Relaxed structures from a DFT study of interstitial O near the interface of amorphous SiO2 on amorphous InGaZnO4

They can include metastable forms and reference structures, such as a clean host or a free molecule. Learned potentials proposed many of the starting structures, and made any amorphous part.

A periodic cell (Ga20In20O151Si35Zn20), relaxed in r2SCAN:
246
Lattice="11 0 0 0 11 0 0 0 26.3236" pbc="T T T"
O 6.969 4.438 0.026
Si 9.335 10.051 0.084
O 7.648 9.912 0.169
O 9.811 0.522 0.36
O 6.857 1.804 0.38
O 1.395 7.638 0.392
Zn 8.927 2.135 0.556
Zn 0.426 5.829 0.6
Ga 6.307 0.111 0.717
O 4.751 3.527 0.67
O 2.115 2.637 0.762
O 2.262 10.604 0.815
O 9.497 6.064 0.957
In 5.603 5.612 1.111
O 6.555 7.469 1.112
O 9.972 9.043 1.208
In 8.562 7.594 1.867
Ga 0.843 8.695 1.943
Zn 3.033 3.92 1.979
O 9.08 3.219 2.147
In 1.942 1.069 2.216
O 1.037 4.795 2.207
O 6.024 10.72 2.467
Zn 4.58 9.343 2.718
O 4.318 5.323 2.754
O 2.669 8.421 2.816
Ga 10.704 3.626 2.858
O 10.923 7.458 3.103
O 0.733 10.256 3.103
O 6.021 2.781 3.207
O 0.456 2.029 3.34
Zn 7.882 2.44 3.39
O 3.509 10.898 3.38
O 3.147 2.535 3.463
Zn 3.638 6.949 3.733
O 8.112 8.523 3.658
Ga 5.55 4.423 3.872
O 6.995 5.581 3.862
Zn 0.778 5.907 3.943
Zn 7.384 10.273 3.858
In 5.027 1.166 4.041
Ga 2.214 9.822 4.149
O 8.539 0.813 4.215
O 5.103 8.178 4.268
O 10.349 4.509 4.51
In 10.628 0.606 4.645
In 9.902 8.153 4.794
Zn 6.796 7.363 4.864
O 2.405 6.119 4.955
Ga 2.542 2.192 5.188
O 6.164 10.853 5.29
O 1.717 0.548 5.402
In 8.393 4.91 5.362
O 4.762 4.572 5.512
O 7.253 3.16 5.619
O 2.618 8.991 5.705
O 10.53 9.827 5.734
O 8.538 6.925 5.826
O 4.234 1.856 5.934
Zn 5.013 9.283 5.982
O 0.16 6.986 6.1
O 10.081 1.849 6.304
O 1.851 3.543 6.287
Zn 10.855 3.637 6.345
Ga 3.137 4.965 6.314
In 7.904 1.235 6.354
Ga 1.868 7.51 6.519
Ga 5.633 3.509 6.798
O 6.198 7.931 6.959
O 9.432 4.762 7.289
In 1.988 10.472 7.257
O 2.99 6.378 7.459
Ga 9.996 6.598 7.521
O 8.157 10.501 7.478
O 6.12 1.811 7.627
Zn 10.025 9.812 7.619
O 4.228 10.127 7.578
Ga 4.489 0.949 7.679
O 6.578 4.915 7.705
O 3.985 3.888 7.927
Ga 7.501 8.829 7.892
O 2.727 1.245 8.224
O 1.547 8.604 8.177
Zn 10.34 1.641 8.344
O 9.2 8.105 8.257
Zn 5.668 6.605 8.395
O 8.479 2.217 8.459
Ga 2.378 3.016 8.471
O 0.298 10.978 8.452
Ga 7.959 4.024 8.615
O 0.539 3.232 8.754
O 0.353 6.136 8.784
Ga 6.814 1.458 9.416
In 2.274 6.954 9.411
O 4.341 7.619 9.5
O 6.839 9.079 9.611
O 5.022 0.699 9.698
Ga 10.768 4.657 9.675
In 4.753 9.598 9.755
O 6.615 3.288 9.937
Zn 4.829 4.096 9.863
O 8.937 4.904 9.936
Zn 0.908 9.641 9.979
O 3.115 3.029 10.263
O 6.271 6.099 10.444
O 3.471 5.552 10.593
O 2.827 10.109 10.741
O 7.662 0.692 10.858
In 8.351 9.635 10.917
O 10.304 10.332 10.858
In 3.13 1.115 10.979
O 1.372 8 11.087
Ga 7.919 5.843 11.23
O 0.528 4.97 11.332
Ga 4.766 6.726 11.33
O 9.757 2.522 11.419
Zn 2.354 4.263 11.546
O 8.957 7.299 11.668
Ga 10.565 0.901 11.828
In 7.726 2.651 11.821
O 1.263 1.602 11.969
O 4.757 8.505 12.035
O 5.696 2.515 12.357
In 0.131 6.911 12.352
Zn 10.552 3.843 12.616
O 7.611 4.638 12.594
In 2.688 8.936 12.723
O 7.577 9.482 12.847
O 3.592 1.107 13.06
O 4.566 5.722 13.083
O 9.916 0.065 13.413
O 2.185 6.871 13.39
Si 5.095 1.537 13.539
O 2.45 4.172 13.474
Ga 5.752 9.2 13.52
O 5.925 0.138 13.649
Zn 8.507 7.895 13.556
O 10.235 5.508 13.651
O 10.402 8.4 13.697
O 1.365 10.173 13.75
Zn 7.903 0.208 13.767
In 5.952 4.217 13.901
Si 3.113 5.629 13.901
In 1.892 2.034 13.996
O 8.208 2.113 14.022
O 10.85 2.699 14.142
Si 10.831 9.897 14.14
O 6.623 7.743 14.387
O 4.072 9.224 14.497
O 5.083 2.531 14.787
Si 9.461 2.567 14.978
Si 9.758 5.471 15.195
O 8.646 6.663 15.402
O 9.09 4.045 15.544
O 6.359 5.292 15.542
O 3.422 5.657 15.489
Si 6.991 6.73 15.615
O 10.379 10.045 15.707
O 2.085 2.03 15.98
O 0.033 5.72 16.14
Si 4.051 9.703 16.064
O 9.73 1.572 16.22
O 5.379 10.603 16.258
O 7.899 10.793 16.409
O 2.743 10.533 16.489
Si 9.505 0.029 16.64
Si 3.591 5.124 17.015
O 6.644 7.412 17.035
Si 2.465 1.011 17.14
O 4.402 3.752 17.07
O 4.215 8.469 17.078
Si 6.519 0.201 17.208
O 6.314 1.797 17.379
O 2.091 4.942 17.623
Si 0.587 5.531 17.635
Si 4.967 2.535 17.939
Si 5.252 7.514 17.864
O 3.789 1.427 18.003
O 4.442 6.128 17.969
O 1.27 0.911 18.228
O 9.897 10.788 18.178
O 0.604 7.014 18.291
O 10.586 4.581 18.491
O 6.514 10.537 18.684
Si 10.909 0.719 19.048
O 10.099 2.099 19.287
O 5.734 8.1 19.306
O 5.373 3.093 19.416
O 2.634 8.182 19.57
Si 1.22 7.401 19.719
Si 10.351 3.611 19.762
Si 5.903 9.628 19.864
O 4.388 10.037 20.293
O 0.228 0.031 20.466
O 3.125 3.917 20.454
O 0.216 8.387 20.518
O 1.484 6.053 20.558
O 0.653 3.579 20.701
Si 4.714 3.847 20.671
O 9.111 4.132 20.694
O 5.195 5.39 20.837
Si 3.366 8.909 20.828
Si 1.823 4.582 21.115
O 6.784 9.781 21.203
Si 0.628 9.737 21.329
O 4.097 7.753 21.71
O 2.212 9.665 21.672
O 5.037 3.044 22.036
Si 5.014 6.463 22.033
Si 8.855 3.96 22.282
O 6.52 6.949 22.333
O 7.61 2.984 22.556
O 1.984 4.728 22.708
O 10.867 9.79 22.735
Si 6.793 10.349 22.738
O 6.107 0.811 22.836
O 8.928 8.007 22.837
Si 6.158 2.408 22.997
O 10.219 3.468 22.989
O 8.536 5.388 23.048
O 8.369 10.576 23.098
Si 7.851 6.872 23.196
O 4.373 5.699 23.328
Si 9.466 9.438 23.409
O 6.12 9.32 23.763
Si 2.912 5.264 23.923
O 2.209 6.666 24.439
O 5.825 2.835 24.528
Si 10.643 3.493 24.556
O 0.838 2.441 24.79
O 7.541 6.905 24.803
O 2.956 3.963 24.918
O 9.718 9.348 24.997
O 2.682 9.365 24.969
O 3.121 1.151 25.144
O 10.934 4.993 25.161
O 9.221 3.177 25.308
Si 2.312 2.558 25.472
Si 2.491 7.84 25.509
In 8.719 5.259 25.58
In 6.197 8.449 25.579
Si 3.211 10.665 25.843
O 4.095 7.591 26.011
Si 6.02 3.106 26.11
O 4.065 6.12 26.158
O 4.815 10.341 26.221

A periodic cell (Ga20In20O151Si35Zn20), relaxed in r2SCAN:
246
Lattice="11 0 0 0 11 0 0 0 26.3236" pbc="T T T"
Si 9.386 10.083 0.133
O 7.7 9.996 0.228
O 6.812 1.936 0.41
O 1.749 7.87 0.382
O 9.863 0.539 0.505
Zn 8.914 2.142 0.622
O 4.693 3.738 0.558
O 2.137 2.648 0.74
Zn 0.391 5.483 0.673
Ga 6.358 0.209 0.758
In 5.342 5.823 0.823
O 2.302 10.632 0.759
O 1.998 6.508 0.942
O 9.528 5.97 0.992
O 6.648 7.453 1.123
O 10.039 8.983 1.172
In 8.624 7.519 1.914
Zn 2.957 3.952 2.042
Ga 0.84 8.705 2.037
In 1.917 1.068 2.186
O 9.035 3.161 2.246
O 0.989 4.607 2.381
O 6.049 10.794 2.499
O 4.307 5.418 2.637
Zn 4.6 9.407 2.756
O 2.623 8.489 2.873
Ga 10.627 3.527 3.021
O 10.888 7.436 3.125
O 0.721 10.283 3.126
O 5.981 2.841 3.169
O 0.484 1.976 3.441
O 3.502 10.939 3.368
O 3.139 2.544 3.456
Zn 7.82 2.455 3.525
Zn 3.591 6.984 3.678
O 8.136 8.523 3.678
Ga 5.54 4.521 3.762
O 7.008 5.619 3.941
Zn 7.368 10.261 3.895
In 5.022 1.216 4.034
Zn 0.738 5.864 3.966
O 5.09 8.191 4.241
Ga 2.216 9.889 4.198
O 8.533 0.787 4.273
O 10.278 4.489 4.609
In 10.614 0.565 4.702
In 9.898 8.143 4.84
O 2.396 6.131 4.929
Zn 6.784 7.39 4.876
Ga 2.52 2.198 5.172
O 6.11 10.855 5.292
O 1.748 0.531 5.432
O 4.747 4.569 5.433
In 8.323 4.925 5.467
O 7.254 3.105 5.589
O 2.656 8.995 5.721
O 10.624 9.781 5.781
O 4.233 1.893 5.937
O 8.54 6.953 5.907
Zn 4.972 9.281 5.977
O 0.168 6.954 6.112
O 1.847 3.548 6.287
Ga 3.142 4.974 6.271
In 7.907 1.214 6.396
O 10.091 1.819 6.351
Zn 10.836 3.623 6.403
Ga 1.875 7.508 6.502
Ga 5.595 3.474 6.726
O 6.176 7.922 6.944
O 9.414 4.755 7.344
In 1.989 10.458 7.287
O 3.004 6.375 7.439
O 8.187 10.435 7.413
Ga 9.995 6.597 7.542
O 6.114 1.799 7.633
O 6.584 4.885 7.632
O 4.224 10.126 7.6
Ga 4.482 0.947 7.674
Zn 10.047 9.776 7.656
O 3.991 3.894 7.9
Ga 7.502 8.791 7.881
O 2.723 1.25 8.221
O 1.533 8.584 8.171
O 9.2 8.09 8.317
Zn 10.331 1.62 8.384
Ga 2.371 3.026 8.435
Zn 5.635 6.578 8.352
O 8.463 2.196 8.477
O 0.303 10.964 8.49
Ga 7.936 4.011 8.622
O 0.528 3.228 8.737
O 0.354 6.122 8.794
Ga 6.782 1.462 9.438
In 2.271 6.945 9.397
O 4.337 7.613 9.487
O 6.832 9.1 9.589
O 5.004 0.701 9.713
Ga 10.754 4.644 9.676
Zn 4.807 4.091 9.838
In 4.748 9.594 9.757
O 6.594 3.298 9.932
O 8.923 4.873 9.956
Zn 0.904 9.633 10.003
O 3.096 3.033 10.238
O 6.275 6.103 10.416
O 3.471 5.547 10.581
O 2.82 10.105 10.74
O 7.651 0.694 10.867
In 8.342 9.627 10.904
O 10.293 10.322 10.874
In 3.118 1.117 10.959
O 1.373 7.989 11.085
Ga 7.911 5.843 11.226
O 0.525 4.96 11.329
Ga 4.769 6.723 11.309
O 9.759 2.511 11.418
Zn 2.353 4.262 11.535
O 8.953 7.296 11.662
Ga 10.562 0.89 11.838
In 7.73 2.659 11.821
O 1.259 1.595 11.965
O 4.757 8.5 12.024
In 0.126 6.904 12.346
O 5.7 2.512 12.351
Zn 10.561 3.832 12.614
O 7.596 4.643 12.593
In 2.689 8.93 12.72
O 7.574 9.477 12.836
O 3.593 1.104 13.041
O 4.565 5.723 13.07
O 9.917 0.059 13.426
O 2.182 6.868 13.387
Si 5.095 1.532 13.527
O 2.453 4.17 13.464
Zn 8.507 7.894 13.549
Ga 5.753 9.194 13.513
O 5.923 0.133 13.644
O 10.23 5.498 13.641
Zn 7.902 0.207 13.746
O 10.402 8.392 13.697
O 1.365 10.164 13.749
In 5.941 4.215 13.896
Si 3.114 5.628 13.892
In 1.899 2.03 13.985
O 8.212 2.108 14.018
O 10.855 2.689 14.141
Si 10.834 9.887 14.146
O 6.626 7.735 14.376
O 4.077 9.214 14.495
O 5.074 2.525 14.777
Si 9.465 2.557 14.977
Si 9.758 5.463 15.187
O 8.647 6.654 15.397
O 9.095 4.036 15.543
O 6.357 5.287 15.538
O 3.429 5.657 15.479
Si 6.993 6.724 15.607
O 10.388 10.032 15.716
O 2.1 2.03 15.966
O 0.038 5.717 16.123
Si 4.059 9.697 16.061
O 9.734 1.561 16.218
O 5.389 10.596 16.252
O 7.908 10.78 16.424
O 2.75 10.53 16.483
Si 9.514 0.019 16.647
Si 3.599 5.128 17.008
O 6.653 7.413 17.024
Si 2.475 1.011 17.127
O 4.399 3.75 17.061
O 4.223 8.469 17.084
Si 6.524 0.197 17.206
O 6.321 1.794 17.364
O 2.097 4.965 17.619
Si 0.59 5.547 17.62
Si 4.973 2.532 17.923
Si 5.267 7.512 17.861
O 3.798 1.421 17.992
O 4.46 6.124 17.963
O 1.277 0.924 18.211
O 9.915 10.786 18.186
O 0.599 7.041 18.259
O 10.597 4.594 18.483
O 6.506 10.543 18.687
Si 10.925 0.731 19.043
O 10.101 2.106 19.272
O 5.758 8.092 19.303
O 5.378 3.091 19.399
O 2.646 8.149 19.575
Si 10.363 3.615 19.748
Si 1.199 7.425 19.695
Si 5.918 9.621 19.867
O 4.4 10.003 20.308
O 3.152 4.028 20.404
O 0.276 0.067 20.467
O 1.394 6.068 20.537
O 0.215 8.436 20.484
Si 4.732 3.863 20.647
O 0.679 3.561 20.673
O 9.134 4.147 20.688
O 5.3 5.375 20.838
Si 3.384 8.868 20.835
Si 1.813 4.611 21.065
O 6.803 9.783 21.201
Si 0.656 9.76 21.323
O 4.112 7.701 21.713
O 2.235 9.633 21.675
O 4.979 3.027 22.009
Si 5.074 6.439 22.036
Si 8.848 3.991 22.271
O 6.551 6.972 22.377
O 7.55 3.082 22.532
O 1.965 4.759 22.66
O 10.912 9.828 22.737
Si 6.839 10.387 22.723
O 6.134 0.842 22.799
O 8.967 8.074 22.829
Si 6.128 2.437 22.973
O 10.172 3.413 22.993
O 8.597 5.437 23.03
O 8.42 10.648 23.04
Si 7.911 6.923 23.204
O 4.424 5.617 23.302
Si 9.5 9.509 23.404
O 6.213 9.374 23.789
Si 2.933 5.221 23.853
O 5.789 2.841 24.507
O 2.387 6.629 24.49
Si 10.607 3.433 24.557
O 0.833 2.408 24.782
O 7.644 6.974 24.811
O 2.952 3.948 24.868
O 2.969 9.327 24.938
O 9.731 9.468 24.996
O 3.16 1.16 25.108
O 10.918 4.936 25.14
O 9.197 3.143 25.343
Si 2.318 2.542 25.448
Si 2.914 7.792 25.478
In 8.724 5.273 25.578
In 6.292 8.518 25.62
Si 3.308 10.682 25.829
O 4.418 7.383 25.983
Si 5.994 3.218 26.068
O 6.88 4.594 26.221
O 4.899 10.419 26.261

A periodic cell (Ga20In20O151Si35Zn20), relaxed in r2SCAN:
246
Lattice="11 0 0 0 11 0 0 0 26.3236" pbc="T T T"
O 6.78 4.624 0.003
O 7.521 10 0.055
Si 9.197 10.087 0.078
O 1.19 7.599 0.172
O 9.653 0.551 0.433
O 6.667 1.96 0.408
Zn 0.338 5.8 0.483
Zn 8.824 2.195 0.609
O 4.566 3.793 0.57
Ga 6.25 0.211 0.682
O 2.141 2.493 0.707
O 2.141 10.446 0.769
In 5.257 5.876 0.915
O 9.423 6.067 0.886
O 6.45 7.599 1.227
O 9.791 9.054 1.21
Ga 0.607 8.642 1.8
Zn 3.007 3.857 1.955
In 8.499 7.478 1.988
O 1.064 4.742 2.092
In 1.971 0.959 2.169
O 9.092 3.269 2.177
O 2.161 7.574 2.364
O 6.172 10.802 2.461
Zn 4.956 9.274 2.746
O 4.382 5.38 2.751
Ga 10.751 3.607 2.87
O 10.664 7.36 3.014
O 3.155 8.348 3.073
O 0.827 10.074 3.105
O 0.468 1.947 3.243
O 6.065 2.811 3.163
O 3.632 10.841 3.285
O 3.164 2.487 3.409
Zn 7.928 2.479 3.453
Zn 1.067 6.084 3.601
O 8.147 8.534 3.75
Ga 5.675 4.481 3.79
O 7.114 5.639 3.917
Zn 7.518 10.312 3.869
In 5.091 1.175 3.998
Zn 4.002 6.846 4.08
O 8.629 0.853 4.234
Ga 2.34 9.845 4.157
O 5.314 8.226 4.417
O 10.443 4.472 4.507
In 10.699 0.608 4.654
In 9.99 8.141 4.809
O 2.466 6.12 4.958
Zn 6.952 7.375 5.034
Ga 2.62 2.19 5.161
O 1.81 0.527 5.341
In 8.526 4.901 5.349
O 6.266 10.915 5.283
O 4.831 4.603 5.45
O 7.337 3.166 5.585
O 2.664 9.001 5.722
O 10.549 9.848 5.741
O 4.31 1.866 5.894
O 8.669 6.905 5.921
O 0.235 7.032 6.133
Zn 5.188 9.359 6.051
O 10.17 1.85 6.313
O 1.926 3.521 6.276
Zn 10.938 3.651 6.314
Ga 3.199 4.95 6.315
In 7.975 1.241 6.365
Ga 1.938 7.509 6.533
Ga 5.711 3.534 6.747
O 6.302 7.94 7.036
O 9.514 4.746 7.309
In 2.059 10.472 7.251
O 3.065 6.373 7.46
Ga 10.046 6.616 7.52
O 8.199 10.526 7.538
O 6.183 1.844 7.613
Zn 10.079 9.834 7.631
O 4.307 10.153 7.582
Ga 4.559 0.98 7.675
O 6.637 4.917 7.699
O 4.05 3.887 7.896
Ga 7.588 8.842 7.979
O 2.789 1.259 8.181
O 1.636 8.617 8.2
Zn 10.415 1.659 8.339
O 9.287 8.131 8.318
Zn 5.731 6.606 8.431
O 0.374 10.992 8.441
O 8.542 2.218 8.458
Ga 2.437 3.024 8.456
Ga 8.023 4.028 8.606
O 0.608 3.241 8.765
O 0.41 6.149 8.788
Ga 6.886 1.456 9.408
In 2.325 6.957 9.416
O 4.387 7.633 9.517
O 5.082 0.714 9.686
Ga 10.815 4.669 9.665
O 6.884 9.076 9.674
Zn 4.891 4.097 9.85
In 4.801 9.613 9.772
O 6.675 3.288 9.934
O 8.98 4.92 9.936
Zn 0.962 9.644 9.969
O 3.176 3.033 10.246
O 6.299 6.09 10.449
O 3.514 5.55 10.587
O 2.877 10.126 10.746
O 10.354 10.345 10.835
O 7.709 0.694 10.875
In 3.177 1.129 10.984
In 8.413 9.629 10.955
O 1.412 8.011 11.096
Ga 7.953 5.845 11.23
O 0.567 4.976 11.332
Ga 4.795 6.731 11.34
O 9.786 2.538 11.412
Zn 2.393 4.261 11.532
O 8.978 7.309 11.675
Ga 10.596 0.915 11.803
In 7.751 2.663 11.819
O 1.294 1.62 11.954
O 4.777 8.504 12.053
In 0.158 6.914 12.347
O 5.715 2.515 12.356
Zn 10.59 3.846 12.612
O 7.624 4.648 12.597
In 2.703 8.943 12.73
O 7.596 9.471 12.868
O 3.611 1.112 13.066
O 4.578 5.724 13.092
O 9.933 0.071 13.379
O 2.195 6.869 13.395
Si 5.116 1.541 13.544
O 2.465 4.168 13.465
Ga 5.761 9.201 13.541
O 5.936 0.136 13.65
O 10.233 5.512 13.635
Zn 8.523 7.885 13.576
Zn 7.916 0.214 13.724
O 10.422 8.405 13.685
O 1.375 10.189 13.755
In 5.968 4.222 13.902
Si 3.12 5.626 13.903
In 1.901 2.029 13.987
O 8.216 2.107 14.003
O 10.858 2.696 14.144
Si 10.837 9.907 14.127
O 6.623 7.75 14.411
O 4.066 9.223 14.508
O 5.108 2.535 14.791
Si 9.461 2.559 14.967
Si 9.75 5.462 15.177
O 8.644 6.658 15.4
O 9.075 4.038 15.522
O 3.412 5.649 15.495
O 6.356 5.292 15.552
Si 6.987 6.731 15.632
O 10.346 10.046 15.683
O 2.093 2.02 15.968
O 0.028 5.691 16.12
Si 4.032 9.699 16.075
O 9.704 1.562 16.212
O 5.353 10.613 16.256
O 2.715 10.515 16.509
O 7.873 10.775 16.451
Si 9.48 0.018 16.637
Si 3.569 5.122 17.024
Si 2.444 1.005 17.139
O 4.37 3.744 17.081
O 6.643 7.403 17.058
O 4.213 8.468 17.092
Si 6.486 0.194 17.225
O 6.296 1.792 17.384
O 2.066 4.961 17.634
Si 0.549 5.519 17.626
Si 4.943 2.521 17.937
Si 5.244 7.506 17.879
O 3.769 1.409 18.004
O 4.431 6.121 17.974
O 1.236 0.953 18.216
O 9.898 10.767 18.167
O 0.521 7.009 18.268
O 10.547 4.558 18.473
O 6.425 10.535 18.704
Si 10.881 0.724 19.038
O 10.022 2.08 19.277
O 5.707 8.087 19.33
O 5.343 3.063 19.42
O 2.554 8.137 19.58
Si 10.282 3.594 19.746
Si 1.119 7.392 19.705
Si 5.831 9.62 19.89
O 4.304 9.974 20.327
O 3.07 3.957 20.357
O 0.226 0.038 20.451
O 1.338 6.029 20.536
O 0.123 8.392 20.496
Si 4.647 3.824 20.645
O 0.595 3.527 20.672
O 9.056 4.148 20.683
O 5.179 5.346 20.836
Si 3.283 8.841 20.852
Si 1.75 4.561 21.042
O 6.699 9.823 21.229
Si 0.556 9.729 21.322
O 3.988 7.657 21.725
O 2.13 9.594 21.7
O 4.88 3.003 22.021
Si 4.963 6.406 22.036
Si 8.749 3.984 22.266
O 6.443 6.962 22.328
O 7.457 3.058 22.505
O 1.934 4.678 22.632
O 10.763 9.82 22.705
Si 6.691 10.373 22.773
O 6.023 0.845 22.903
O 8.844 8.034 22.868
Si 6.036 2.447 22.999
O 10.079 3.412 22.981
O 8.456 5.415 23.06
O 8.267 10.596 23.132
Si 7.758 6.907 23.219
O 4.364 5.57 23.32
Si 9.383 9.473 23.423
O 5.993 9.334 23.769
Si 2.893 5.076 23.852
O 5.717 2.935 24.518
Si 10.499 3.437 24.551
O 2.302 6.392 24.593
O 0.682 2.371 24.814
O 2.909 3.742 24.789
O 7.413 6.951 24.815
O 2.798 9.144 24.978
O 9.676 9.422 25.003
O 2.954 0.964 25.059
O 10.823 4.94 25.1
O 9.062 3.171 25.307
Si 2.201 2.394 25.409
In 8.597 5.274 25.547
Si 2.581 7.636 25.601
In 6.033 8.503 25.618
Si 3.134 10.514 25.823
Si 5.881 3.267 26.094
O 4.112 7.326 26.197
O 4.745 10.357 26.286

A periodic cell (Ga20In20O151Si35Zn20), relaxed in r2SCAN:
246
Lattice="11 0 0 0 11 0 0 0 26.3236" pbc="T T T"
O 6.829 4.571 0.01
O 4.735 10.329 0.023
O 7.564 9.973 0.118
Si 9.244 10.078 0.085
O 6.701 1.913 0.394
O 9.703 0.538 0.453
O 4.596 3.738 0.548
O 1.466 7.495 0.47
Zn 8.819 2.162 0.604
Zn 0.418 5.776 0.568
Ga 6.255 0.177 0.698
O 2.116 2.497 0.73
O 2.066 10.415 0.813
In 5.325 5.822 0.926
O 9.505 6.022 0.979
O 6.566 7.504 1.184
O 9.892 9.027 1.174
Ga 0.719 8.729 1.843
Zn 3.021 3.836 1.969
In 8.563 7.508 1.958
O 3.572 8.055 2.098
In 1.901 0.975 2.19
O 9.076 3.222 2.192
O 1.077 4.744 2.185
O 6.144 10.816 2.485
O 4.358 5.29 2.708
Zn 4.896 9.323 2.731
Ga 10.721 3.615 2.873
O 2.348 8.287 2.91
O 10.818 7.448 3.066
O 0.697 10.244 3.144
O 6.037 2.779 3.177
O 3.563 10.778 3.294
O 0.489 2.023 3.352
O 3.171 2.434 3.408
Zn 7.893 2.45 3.464
O 8.132 8.525 3.723
Ga 5.638 4.448 3.799
Zn 3.853 6.882 3.823
O 7.063 5.618 3.928
Zn 0.836 5.955 3.86
Zn 7.458 10.29 3.9
In 5.032 1.145 4
Ga 2.225 9.879 4.174
O 8.586 0.825 4.263
O 5.181 8.189 4.385
O 10.402 4.53 4.507
In 10.657 0.615 4.672
In 9.95 8.175 4.818
O 2.457 6.131 4.911
Zn 6.862 7.369 4.979
Ga 2.577 2.194 5.157
O 6.191 10.873 5.292
O 1.778 0.534 5.378
O 4.799 4.567 5.449
In 8.455 4.914 5.38
O 7.309 3.153 5.592
O 2.649 9 5.696
O 10.579 9.84 5.779
O 4.269 1.858 5.902
O 8.622 6.93 5.901
Zn 5.07 9.306 6.022
O 0.214 6.99 6.093
O 1.894 3.548 6.245
O 10.136 1.862 6.324
Zn 10.906 3.654 6.337
Ga 3.18 4.969 6.276
In 7.941 1.238 6.379
Ga 1.915 7.514 6.503
Ga 5.667 3.513 6.751
O 6.253 7.927 7.007
O 9.479 4.754 7.304
In 2.018 10.47 7.26
O 3.029 6.375 7.437
Ga 10.022 6.616 7.506
O 8.184 10.505 7.507
O 6.148 1.826 7.618
O 4.257 10.136 7.587
Ga 4.521 0.961 7.659
O 6.613 4.905 7.683
Zn 10.058 9.825 7.659
O 4.021 3.893 7.898
Ga 7.549 8.828 7.938
O 2.759 1.259 8.191
O 1.586 8.605 8.173
O 9.25 8.118 8.305
Zn 10.383 1.657 8.351
Zn 5.702 6.598 8.41
O 8.508 2.21 8.461
Ga 2.417 3.028 8.456
O 0.345 10.993 8.469
Ga 7.985 4.018 8.61
O 0.582 3.25 8.741
O 0.379 6.149 8.776
Ga 6.839 1.452 9.417
In 2.298 6.954 9.396
O 4.359 7.622 9.502
O 6.857 9.073 9.642
O 5.047 0.702 9.689
Ga 10.788 4.67 9.657
Zn 4.858 4.097 9.845
In 4.774 9.601 9.761
O 6.64 3.285 9.932
O 8.954 4.904 9.934
Zn 0.936 9.639 9.982
O 3.146 3.029 10.248
O 6.276 6.085 10.438
O 3.484 5.548 10.579
O 2.849 10.113 10.741
O 10.322 10.326 10.847
O 7.68 0.685 10.868
In 8.377 9.618 10.935
In 3.152 1.119 10.972
O 1.391 7.998 11.085
Ga 7.928 5.837 11.225
O 0.541 4.967 11.322
Ga 4.771 6.723 11.328
O 9.768 2.521 11.407
Zn 2.369 4.26 11.531
O 8.958 7.297 11.667
Ga 10.575 0.898 11.81
In 7.736 2.652 11.818
O 1.273 1.601 11.95
O 4.759 8.495 12.044
In 0.139 6.904 12.341
O 5.702 2.503 12.351
Zn 10.571 3.834 12.606
O 7.607 4.638 12.591
In 2.689 8.932 12.727
O 7.578 9.464 12.854
O 3.597 1.1 13.054
O 4.562 5.714 13.08
O 9.918 0.06 13.39
O 2.181 6.862 13.388
Si 5.1 1.528 13.536
O 2.448 4.162 13.461
Ga 5.748 9.19 13.533
O 10.226 5.499 13.634
Zn 8.508 7.878 13.565
O 5.922 0.125 13.65
Zn 7.901 0.203 13.725
O 10.405 8.393 13.682
O 1.361 10.172 13.752
In 5.95 4.211 13.897
Si 3.107 5.619 13.897
In 1.89 2.019 13.98
O 8.205 2.098 14.003
O 10.847 2.684 14.136
Si 10.823 9.892 14.129
O 6.617 7.736 14.399
O 4.061 9.211 14.507
O 5.089 2.523 14.784
Si 9.454 2.547 14.966
Si 9.746 5.451 15.177
O 8.638 6.646 15.397
O 9.074 4.027 15.524
O 6.348 5.282 15.544
O 3.407 5.646 15.487
Si 6.982 6.719 15.623
O 10.34 10.028 15.688
O 2.089 2.012 15.96
O 0.024 5.686 16.12
Si 4.032 9.688 16.075
O 9.703 1.548 16.208
O 5.354 10.598 16.264
O 2.717 10.509 16.502
O 7.871 10.768 16.456
Si 9.478 0.006 16.64
Si 3.571 5.115 17.014
O 6.638 7.396 17.046
Si 2.445 0.998 17.132
O 4.369 3.734 17.061
O 4.207 8.456 17.092
Si 6.485 0.185 17.234
O 6.291 1.784 17.392
O 2.071 4.95 17.628
Si 0.555 5.509 17.624
Si 4.937 2.521 17.934
Si 5.244 7.495 17.874
O 3.764 1.409 18.002
O 4.435 6.107 17.968
O 1.237 0.937 18.207
O 9.899 10.755 18.17
O 0.531 6.996 18.273
O 10.561 4.543 18.471
O 6.434 10.527 18.713
Si 10.888 0.712 19.036
O 10.034 2.069 19.272
O 5.714 8.072 19.323
O 5.326 3.085 19.411
O 2.566 8.102 19.594
Si 10.307 3.578 19.745
Si 1.119 7.38 19.714
Si 5.837 9.602 19.891
O 4.309 9.959 20.317
O 3.09 4.013 20.419
O 0.242 0.038 20.452
O 0.129 8.401 20.485
O 1.302 6.026 20.567
O 0.625 3.506 20.666
Si 4.67 3.847 20.659
O 9.088 4.128 20.686
O 5.236 5.356 20.861
Si 3.297 8.824 20.855
Si 1.74 4.569 21.082
O 6.697 9.782 21.239
Si 0.573 9.727 21.319
O 4.013 7.657 21.739
O 2.145 9.583 21.698
O 4.919 3.001 22.015
Si 4.972 6.397 22.072
Si 8.787 3.968 22.269
O 6.436 6.949 22.434
O 7.501 3.034 22.505
O 1.874 4.691 22.68
O 10.789 9.815 22.708
O 8.86 8.034 22.848
Si 6.715 10.362 22.771
O 6.04 0.832 22.872
Si 6.073 2.431 22.985
O 10.117 3.412 22.998
O 8.5 5.405 23.031
O 8.296 10.602 23.099
Si 7.811 6.881 23.233
O 4.315 5.55 23.316
Si 9.399 9.472 23.407
O 6.046 9.354 23.815
Si 2.866 5.052 23.89
O 5.754 2.906 24.505
Si 10.521 3.422 24.572
O 2.281 6.335 24.706
O 0.687 2.334 24.828
O 2.914 3.689 24.786
O 7.54 6.929 24.842
O 9.678 9.425 24.991
O 2.94 0.913 25.129
O 2.814 9.077 25.08
O 10.856 4.911 25.169
O 9.081 3.155 25.316
Si 2.2 2.359 25.432
In 8.659 5.258 25.623
In 6.116 8.448 25.622
Si 2.711 7.559 25.694
Si 3.124 10.466 25.901
O 4.304 7.195 26.012
Si 5.914 3.226 26.083
